Relaxed surfaces of Ca6TaO8 (Fm-3m)

Miller indices refer to the conventional cell with roughly a = 9.6 Å. A slab's termination, or an adsorbate's site, needn't be the most stable one. Unless it was free, the lattice is the bulk crystal's, which may come from another functional.

A (100) slab (18 Ca, 24 O and 3 Ta atoms, net moment 1.6 μB), relaxed in r2SCAN with the first 15 atoms held:
45
Lattice="6.705 0 0 0 6.705 0 0 0 27.1938" pbc="T T F"
Ca 3.353 0 12.251
O 1.903 1.903 12.251
O 4.802 1.903 12.251
Ca 0 3.353 12.251
Ta 3.353 3.353 12.251
O 1.903 4.802 12.251
O 4.802 4.802 12.251
O 3.353 3.353 14.301
O 3.353 0 14.622
Ca 1.676 1.676 14.622
Ca 5.029 1.676 14.622
O 0 3.353 14.622
Ca 1.676 5.029 14.622
Ca 5.029 5.029 14.622
O 0 0 14.943
Ca 3.353 0 7.367
Ca 0 3.353 7.367
Ta 0 0 7.565
O 1.402 1.402 7.591
O 5.303 1.402 7.591
O 1.402 5.303 7.591
O 5.303 5.303 7.591
O 0 0 9.642
O 3.353 0 9.836
O 0 3.353 9.836
Ca 1.674 1.674 9.875
Ca 5.031 1.674 9.875
Ca 1.674 5.031 9.875
Ca 5.031 5.031 9.875
O 3.353 3.353 10.217
Ta 0 0 17.029
Ca 3.353 0 17.023
O 1.423 1.423 16.978
O 5.282 1.423 16.978
Ca 0 3.353 17.023
O 1.423 5.282 16.978
O 5.282 5.282 16.978
O 0 0 18.997
O 3.353 0 19.255
O 0 3.353 19.255
Ca 1.731 1.731 19.452
Ca 4.975 1.731 19.452
O 3.353 3.353 19.485
Ca 1.731 4.975 19.452
Ca 4.975 4.975 19.452

A (111) slab (24 Ca, 32 O and 4 Ta atoms), relaxed in r2SCAN:
60
Lattice="6.705 0 0 0 11.6135 0 0 0 25.9693" pbc="T T F"
Ca 0.164 2.005 7.541
Ca 4.954 4.959 7.633
Ca 1.786 10.685 7.65
O 0.168 0.107 8.885
O 5.294 3.054 9.027
O 3.489 5.703 9.029
O 6.567 5.518 9.141
O 1.869 8.971 9.113
O 1.376 2.945 9.203
O 3.251 11.351 9.193
O 4.81 8.837 9.29
Ca 1.698 6.768 9.864
Ca 5.004 0.922 10.088
Ca 3.299 3.837 10.184
Ta 6.702 3.887 10.235
Ta 3.384 9.649 10.213
Ca 6.676 9.715 10.23
Ca 4.966 6.789 10.317
Ca 1.64 0.933 10.404
O 6.648 2.223 11.444
O 1.421 4.702 11.365
O 3.296 8.029 11.426
O 4.781 10.557 11.426
O 5.275 4.645 11.465
O 1.92 10.495 11.522
O 3.371 1.929 11.633
O 0.009 7.757 11.603
Ca 1.681 8.681 12.941
Ca 1.676 2.93 13.012
Ca 5.029 2.877 12.957
Ca 0.051 5.84 12.951
Ca 5.034 8.739 13.028
Ca 3.403 11.58 13.018
O 0.019 3.878 14.337
O 5.272 6.925 14.448
O 3.361 9.664 14.366
O 1.922 1.162 14.504
O 3.295 3.583 14.525
O 1.428 6.863 14.543
O 6.648 9.391 14.544
O 4.773 1.104 14.604
Ca 4.993 4.874 15.565
Ta 3.35 1.92 15.734
Ca 3.324 7.705 15.739
Ca 1.614 10.631 15.652
Ca 6.651 1.97 15.786
Ta 0.031 7.771 15.756
Ca 1.652 4.885 15.881
Ca 5.05 10.653 16.105
O 1.457 8.583 16.679
O 3.214 0.289 16.828
O 4.728 2.862 16.766
O 6.604 6.069 16.776
O 0.137 0.104 16.94
O 1.941 2.753 16.943
O 5.222 8.449 16.857
O 3.521 5.699 17.084
Ca 1.602 0.848 18.337
Ca 5.138 6.735 18.32
Ca 3.516 3.801 18.428

A (110) slab (24 Ca, 32 O and 4 Ta atoms), relaxed in r2SCAN:
60
Lattice="6.705 0 0 0 9.4823 0 0 0 28.4301" pbc="T T F"
Ca 4.747 2.285 7.617
Ca 1.958 7.197 7.617
O 4.764 4.495 7.825
O 1.941 4.987 7.825
Ca 0 4.741 8.966
Ca 0 0 9.116
Ta 3.353 4.741 9.073
O 6.485 2.289 9.228
O 0.22 7.193 9.228
O 3.378 2.754 9.327
O 3.327 6.729 9.327
O 1.886 4.679 10.648
O 4.819 4.803 10.648
Ca 1.632 2.379 10.662
Ca 5.073 7.103 10.662
Ca 5.028 2.464 10.893
Ca 1.677 7.018 10.893
O 1.412 0.009 11.14
O 5.293 9.473 11.14
Ta 0 0 12.528
Ca 3.353 0 12.49
Ca 3.353 4.741 12.464
O 6.687 2.006 12.573
O 3.338 2.355 12.571
O 3.367 7.127 12.571
O 0.018 7.476 12.573
O 1.434 0.015 13.975
O 5.271 9.468 13.975
Ca 1.652 2.396 14.169
Ca 5.053 7.086 14.169
Ca 5.004 2.345 14.261
Ca 1.701 7.138 14.261
O 4.787 4.727 14.455
O 1.919 4.756 14.455
O 6.691 2.386 15.859
O 3.334 2.735 15.857
Ca 0 4.741 15.94
Ta 3.353 4.741 15.902
O 3.371 6.747 15.857
O 0.014 7.096 15.859
Ca 0 0 15.966
O 4.764 4.732 17.29
O 1.941 4.751 17.29
Ca 1.675 2.277 17.537
Ca 5.03 7.205 17.537
O 5.238 0.062 17.782
Ca 4.984 2.362 17.768
Ca 1.721 7.12 17.768
O 1.467 9.42 17.782
O 0.026 1.987 19.103
O 6.679 7.495 19.103
O 3.132 2.452 19.202
O 3.573 7.03 19.202
Ca 3.353 4.741 19.314
Ta 0 0 19.357
Ca 3.353 0 19.464
O 1.412 0.246 20.605
O 5.293 9.236 20.605
Ca 1.394 2.456 20.813
Ca 5.311 7.027 20.813

A (311) slab (24 Ca, 32 O and 4 Ta atoms, net moment 0.2 μB), relaxed in r2SCAN with the first 23 atoms held:
60
Lattice="6.705 0 0 -3.3525 11.119 0 0 0 26.1659" pbc="T T F"
O 3.353 10.245 11.218
O 0 10.108 11.508
O 1.449 4.754 11.605
O 5.256 4.754 11.605
Ca 1.676 0.505 12.223
Ca 5.029 0.505 12.223
Ta 0 6.065 12.223
Ca 3.353 6.065 12.223
O -1.449 7.376 12.841
O 1.449 7.376 12.841
O 0 2.022 12.938
O 3.353 1.885 13.228
Ca 1.676 3.538 13.653
Ca 5.029 3.538 13.653
Ca 0 9.097 13.653
O 0 5.191 14.077
O 3.353 5.054 14.367
O -1.449 10.819 14.464
O 1.449 10.819 14.464
Ca 0 1.011 15.082
Ta 3.353 1.011 15.082
Ca -1.676 6.57 15.082
Ca 1.676 6.57 15.082
Ca 3.353 8.677 7.442
O 0 1.1 7.701
Ca 1.681 2.652 7.975
Ca 5.024 2.652 7.975
O 3.353 4.075 8.609
O 0 4.038 8.762
O -1.974 9.866 8.801
O 1.974 9.866 8.801
Ca 1.742 5.568 9.221
Ca 4.963 5.568 9.221
Ca 0 11.014 9.205
Ta 0 0.099 9.3
O 1.458 1.304 10.027
O 5.247 1.304 10.027
O 3.353 7.042 10.189
O 0 6.926 10.46
Ca -1.726 8.592 10.73
Ca 1.726 8.592 10.73
Ca 0 3.06 10.786
O 1.932 2.268 15.635
O 4.773 2.268 15.635
O 0 8.07 15.794
O 3.353 8.037 16.026
Ca -1.669 9.658 16.643
Ca 1.669 9.658 16.643
Ca 3.353 4.055 16.769
O 3.353 0.129 16.882
O 0 0.054 17.096
O 1.978 5.836 17.224
O 4.727 5.836 17.224
Ta 3.353 7.218 17.747
Ca 1.672 1.526 18.045
Ca 5.033 1.526 18.045
Ca 0 6.869 18.028
O 3.353 2.696 18.431
O -1.871 8.202 18.417
O 1.871 8.202 18.417
